Relaxed surfaces of LaNiC (P42/mmc)

Miller indices refer to the conventional cell with roughly a = 3.7 Å, c = 7.7 Å. A slab's termination, or an adsorbate's site, needn't be the most stable one. Unless it was free, the lattice is the bulk crystal's, which may come from another functional.

A (102) slab (20 C, 20 La and 20 Ni atoms), relaxed in r2SCAN:
60
Lattice="3.6794 0 0 0 21.2464 0 0 0 28.9082" pbc="T T F"
La 0 1.774 9.007
La 0 7.073 9.048
C 0 4.469 9.078
Ni 1.84 4.461 9.124
La 0 12.103 9.106
C 0 14.747 9.143
La 0 17.341 9.111
Ni 1.84 14.744 9.194
Ni 1.84 9.578 9.467
Ni 1.84 19.955 9.54
C 1.84 0.439 9.897
C 1.84 8.058 10.507
C 1.84 18.449 10.485
Ni 1.84 1.476 11.468
La 0 4.318 11.727
C 0 12.143 11.687
Ni 1.84 12.115 11.65
C 0 1.72 11.759
Ni 1.84 6.824 11.825
La 0 9.493 11.834
La 0 14.787 11.794
Ni 1.84 17.288 11.846
La 0 20.147 11.762
C 1.84 5.576 13.142
C 1.84 16.099 13.214
La 0 1.631 14.373
Ni 1.84 4.298 14.418
La 0 12.21 14.4
La 0 6.915 14.509
C 0 9.563 14.454
Ni 1.84 9.563 14.454
Ni 1.84 14.827 14.49
La 0 17.494 14.536
C 0 20.186 14.454
Ni 1.84 20.186 14.454
C 1.84 3.027 15.694
C 1.84 13.549 15.766
Ni 1.84 1.838 17.062
La 0 4.339 17.114
La 0 9.632 17.075
Ni 1.84 12.301 17.083
C 0 17.405 17.15
La 0 20.225 17.146
C 0 6.983 17.221
La 0 14.808 17.181
Ni 1.84 7.011 17.258
Ni 1.84 17.649 17.44
C 1.84 0.677 18.424
C 1.84 11.067 18.401
C 1.84 18.686 19.011
Ni 1.84 9.548 19.441
Ni 1.84 20.417 19.368
Ni 1.84 4.382 19.714
La 0 1.784 19.797
C 0 4.379 19.765
La 0 7.023 19.802
C 0 14.656 19.83
Ni 1.84 14.665 19.785
La 0 12.052 19.86
La 0 17.352 19.901

A (102) slab (10 C, 10 La and 10 Ni atoms), relaxed in r2SCAN with the first 12 atoms held:
30
Lattice="3.6794 0 0 0 10.6232 0 0 0 27.5814" pbc="T T F"
C 1.84 5.526 11.8
La 0 1.595 13.127
Ni 1.84 4.251 13.127
La 0 6.907 13.127
C 0 9.563 13.127
Ni 1.84 9.563 13.127
C 1.84 2.977 14.454
Ni 1.84 1.702 15.781
La 0 4.358 15.781
C 0 7.014 15.781
Ni 1.84 7.014 15.781
La 0 9.67 15.781
La 0 1.563 7.814
C 0 4.252 7.794
Ni 1.84 4.255 7.849
La 0 6.901 7.777
Ni 1.84 9.525 8.155
C 1.84 7.997 9.164
Ni 1.84 1.518 10.347
C 0 1.545 10.383
La 0 4.205 10.438
Ni 1.84 6.758 10.473
La 0 9.497 10.477
C 1.84 0.48 17.074
Ni 1.84 9.735 18.25
C 0 4.187 18.418
Ni 1.84 4.166 18.363
La 0 1.599 18.506
La 0 6.946 18.604
C 1.84 8.372 19.273

A (001) slab (8 C, 8 La and 8 Ni atoms), relaxed in r2SCAN:
24
Lattice="5.2035 0 0 0 5.2035 0 0 0 30.9631" pbc="T T F"
La 0 0 8.118
Ni 2.602 0 9.737
Ni 0 2.602 9.737
C 1.263 1.263 9.757
C 3.94 3.94 9.757
La 2.602 2.602 11.518
La 0 0 11.758
Ni 2.602 0 13.565
C 3.886 1.317 13.566
Ni 0 2.602 13.565
C 1.317 3.886 13.566
La 0 0 15.513
La 2.602 2.602 15.451
Ni 2.602 0 17.398
C 1.285 1.285 17.397
Ni 0 2.602 17.398
C 3.919 3.919 17.397
La 2.602 2.602 19.205
La 0 0 19.445
Ni 2.602 0 21.226
C 3.865 1.338 21.206
Ni 0 2.602 21.226
C 1.338 3.865 21.206
La 2.602 2.602 22.845

A (101) slab (20 C, 20 La and 20 Ni atoms), relaxed in r2SCAN:
60
Lattice="3.6794 0 0 0 16.9986 0 0 0 32.2239" pbc="T T F"
Ni 1.84 16.006 7.983
La 0 5.487 8.722
La 0 13.841 8.655
C 0 3.026 9.442
C 0 11.377 9.412
Ni 1.84 3.045 9.487
Ni 1.84 11.412 9.459
C 1.84 6.938 9.602
C 1.84 15.493 9.661
La 0 0.425 10.111
La 0 8.793 10.157
Ni 1.84 14.62 11.21
Ni 1.84 6.143 11.264
La 0 12.148 11.942
La 0 3.674 11.989
C 0 1.11 12.687
Ni 1.84 1.104 12.685
C 0 9.598 12.688
Ni 1.84 9.591 12.688
C 1.84 5.346 12.906
C 1.84 13.841 12.852
La 0 7.115 13.608
La 0 15.609 13.579
Ni 1.84 4.546 14.513
Ni 1.84 13.054 14.479
La 0 10.502 15.247
La 0 1.995 15.257
C 1.84 3.714 16.125
C 0 7.97 16.112
Ni 1.84 7.97 16.112
C 1.84 12.226 16.099
C 0 16.47 16.112
Ni 1.84 16.47 16.112
La 0 5.438 16.977
La 0 13.946 16.967
Ni 1.84 2.887 17.745
Ni 1.84 11.395 17.711
La 0 0.332 18.645
La 0 8.826 18.616
C 1.84 10.595 19.318
C 1.84 2.1 19.372
C 0 6.342 19.536
Ni 1.84 6.35 19.536
C 0 14.831 19.537
Ni 1.84 14.837 19.539
La 0 12.267 20.235
La 0 3.792 20.282
Ni 1.84 1.321 21.014
Ni 1.84 9.797 20.96
La 0 7.148 22.067
La 0 15.516 22.113
C 1.84 0.447 22.563
C 1.84 9.003 22.622
Ni 1.84 12.896 22.737
Ni 1.84 4.528 22.765
C 0 4.563 22.812
C 0 12.915 22.782
La 0 10.454 23.502
La 0 2.099 23.569
Ni 1.84 16.933 24.241

A (113) slab (24 C, 24 La and 24 Ni atoms), relaxed in r2SCAN:
72
Lattice="10.407 0 0 2.6018 10.9372 0 0 0 26.5753" pbc="T T F"
La 10.356 4.508 8.282
La 5.097 4.684 8.313
C 3.67 6.796 8.881
Ni 4.498 8.418 8.874
Ni 0.34 0.663 9.031
La 12.312 8.881 8.952
C 8.885 6.454 9.066
La 7.755 8.757 9.192
Ni 5.351 1.382 9.368
C 10.226 2.361 9.374
C 4.131 10.276 9.39
Ni 2.522 5.574 9.532
Ni 7.557 5.42 9.637
C 9.039 10.914 9.77
La 2.598 2.058 9.936
La 7.824 2.21 10.032
C 1.317 4.546 10.429
C 6.257 4.416 10.496
Ni 5.392 9.771 10.598
Ni 10.296 9.954 10.6
Ni 10.41 3.389 11.131
La 5.15 6.843 11.117
La 10.371 6.781 11.109
Ni 5.004 3.362 11.247
C 11.65 9.068 11.453
C 6.666 8.955 11.62
La 10.461 0.312 11.91
La 5.231 0.308 12.091
C 3.728 2.486 12.283
C 9.143 2.626 12.285
Ni 2.552 8.157 12.33
Ni 7.931 8.026 12.476
La 2.545 4.803 12.704
La 7.756 4.843 12.71
C 3.802 7.197 13.225
Ni 2.505 1.589 13.28
Ni 7.902 1.718 13.295
C 9.207 7.047 13.351
La 5.253 9.401 13.865
La 10.464 9.441 13.871
Ni 5.078 6.218 14.1
Ni 10.457 6.087 14.245
C 1.264 0.681 14.29
C 6.679 0.821 14.292
La 5.176 2.999 14.485
La 10.353 2.995 14.666
C 6.342 5.289 14.955
C 1.358 5.177 15.122
Ni 8.004 10.882 15.329
Ni 2.599 10.856 15.445
La 7.858 7.401 15.458
La 2.638 7.463 15.467
Ni 2.712 4.29 15.975
Ni 7.617 4.473 15.977
C 11.692 9.699 16.147
C 6.752 9.829 16.079
La 2.583 1.097 16.543
La 7.809 1.249 16.64
C 3.97 3.33 16.805
Ni 5.452 8.824 16.938
Ni 10.487 8.67 17.043
C 10.588 0.946 17.201
Ni 5.056 1.925 17.207
C 8.878 3.969 17.185
La 5.254 5.487 17.383
Ni 10.067 2.644 17.544
C 4.124 7.79 17.51
La 11.104 5.363 17.624
Ni 8.51 5.826 17.702
C 9.339 7.448 17.694
La 7.912 9.56 18.262
La 2.653 9.736 18.293
